Relaxed surfaces of PbZn2Ag3O6 (C2/m)

Miller indices refer to the conventional cell with roughly a = 5.6 Å, b = 9.6 Å, c = 6.5 Å, beta = 106.5°. A slab's termination, or an adsorbate's site, needn't be the most stable one. Unless it was free, the lattice is the bulk crystal's, which may come from another functional.

A (13-1) slab (12 Ag, 24 O, 4 Pb and 8 Zn atoms), relaxed in r2SCAN:
48
Lattice="7.227 0 0 3.0836 8.525 0 0 0 23.5071" pbc="T T F"
O 5.296 0.929 7.232
O 2.587 6.443 7.238
O 3.973 3.698 7.417
Ag 3.564 0.003 7.827
Pb 10.159 8.459 7.818
Zn 5.644 2.783 7.888
Ag 2.219 2.856 7.912
Zn 4.277 5.573 7.88
Ag 8.035 5.633 7.851
O 7.594 2.017 8.214
O 6.211 4.773 8.236
O 4.874 7.565 8.187
O 5.391 2.541 9.93
O 3.955 5.535 9.924
O 9.857 8.31 9.945
Ag 3.584 1.733 10.434
Zn 7.217 1.752 10.437
Pb 5.846 4.605 10.428
Zn 4.451 7.448 10.441
Ag 2.222 4.602 10.453
Ag 8.072 7.459 10.457
O 1.796 0.877 10.915
O 7.717 3.681 10.982
O 6.281 6.651 10.977
O 6.737 1.604 12.525
O 4.029 7.159 12.531
O 5.431 4.408 12.592
Pb 1.381 0.679 13.079
Ag 5.005 0.683 13.054
Zn 7.237 3.533 13.07
Ag 3.643 3.552 13.073
Zn 5.86 6.362 13.066
Ag 9.465 6.351 13.05
O 1.836 2.744 13.577
O 7.681 5.5 13.562
O 6.356 8.275 13.583
O 1.016 0.512 15.271
O 6.86 3.267 15.293
O 5.436 6.245 15.32
Ag 5.008 2.429 15.595
Zn 1.583 2.502 15.619
Zn 6.034 8.237 15.627
Ag 3.663 5.282 15.681
Pb 7.379 5.35 15.69
Ag 9.503 8.177 15.656
O 3.254 1.587 16.09
O 1.931 4.356 16.275
O 7.723 7.367 16.27

A (100) slab (12 Ag, 24 O, 4 Pb and 8 Zn atoms), relaxed in r2SCAN:
48
Lattice="6.4979 0 0 0 9.4925 0 0 0 23.5061" pbc="T T F"
O 1.348 1.677 7.23
O 1.348 7.815 7.23
O 1.28 4.746 7.411
Pb 0.188 0 7.823
Ag 3.304 1.632 7.832
Ag 3.304 7.86 7.832
Zn 0.197 3.191 7.88
Ag 3.229 4.746 7.927
Zn 0.197 6.302 7.88
O 5.319 1.655 8.203
O 5.268 4.746 8.242
O 5.319 7.838 8.203
O 0.537 0 9.947
O 0.522 3.093 9.92
O 0.522 6.4 9.92
Ag 2.528 0 10.439
Zn 5.754 1.575 10.441
Pb 5.712 4.746 10.424
Zn 5.754 7.918 10.441
Ag 2.487 3.135 10.451
Ag 2.487 6.358 10.451
O 4.517 0 10.915
O 4.445 3.09 10.984
O 4.445 6.402 10.984
O 6.253 1.656 12.522
O 6.253 7.836 12.522
O 6.181 4.746 12.591
Pb 4.985 0 13.082
Ag 1.713 1.612 13.055
Zn 4.944 3.172 13.065
Ag 1.671 4.746 13.067
Zn 4.944 6.321 13.065
Ag 1.713 7.881 13.055
O 3.678 1.653 13.586
O 3.663 4.746 13.559
O 3.678 7.839 13.586
O 5.43 0 15.264
O 5.378 3.092 15.303
O 5.378 6.401 15.303
Ag 0.97 0 15.579
Zn 4.002 1.556 15.626
Zn 4.002 7.937 15.626
Ag 0.895 3.114 15.674
Pb 4.012 4.746 15.683
Ag 0.895 6.379 15.674
O 2.92 0 16.096
O 2.851 3.069 16.276
O 2.851 6.423 16.276

A (010) slab (9 Ag, 18 O, 3 Pb and 6 Zn atoms), relaxed in r2SCAN:
36
Lattice="5.4698 0 0 -1.8202 6.2377 0 0 0 27.1846" pbc="T T F"
O 4.31 1.069 7.25
O -0.661 5.169 7.25
Ag -0.91 3.119 7.428
Zn 2.735 0 7.464
Pb 0 0 8.753
O 1.837 1.11 8.907
O 1.813 5.128 8.907
Ag 1.825 3.119 8.964
Zn 2.735 0 10.46
O 4.531 1.076 10.467
Ag -0.91 3.119 10.455
O -0.882 5.162 10.467
Zn 0 0 11.982
O 1.789 1.086 11.968
Ag 1.825 3.119 12.018
O 1.86 5.151 11.968
Pb 2.735 0 13.592
O 4.628 1.083 13.592
Ag -0.91 3.119 13.592
O -0.979 5.154 13.592
Zn 0 0 15.202
O 1.789 1.086 15.216
Ag 1.825 3.119 15.166
O 1.86 5.151 15.216
Zn 2.735 0 16.724
O 4.531 1.076 16.717
Ag -0.91 3.119 16.729
O -0.882 5.162 16.717
Ag 1.825 3.119 18.221
O 1.837 1.11 18.277
O 1.813 5.128 18.277
Pb 0 0 18.432
Zn 2.735 0 19.72
Ag -0.91 3.119 19.756
O 4.31 1.069 19.934
O -0.661 5.169 19.934
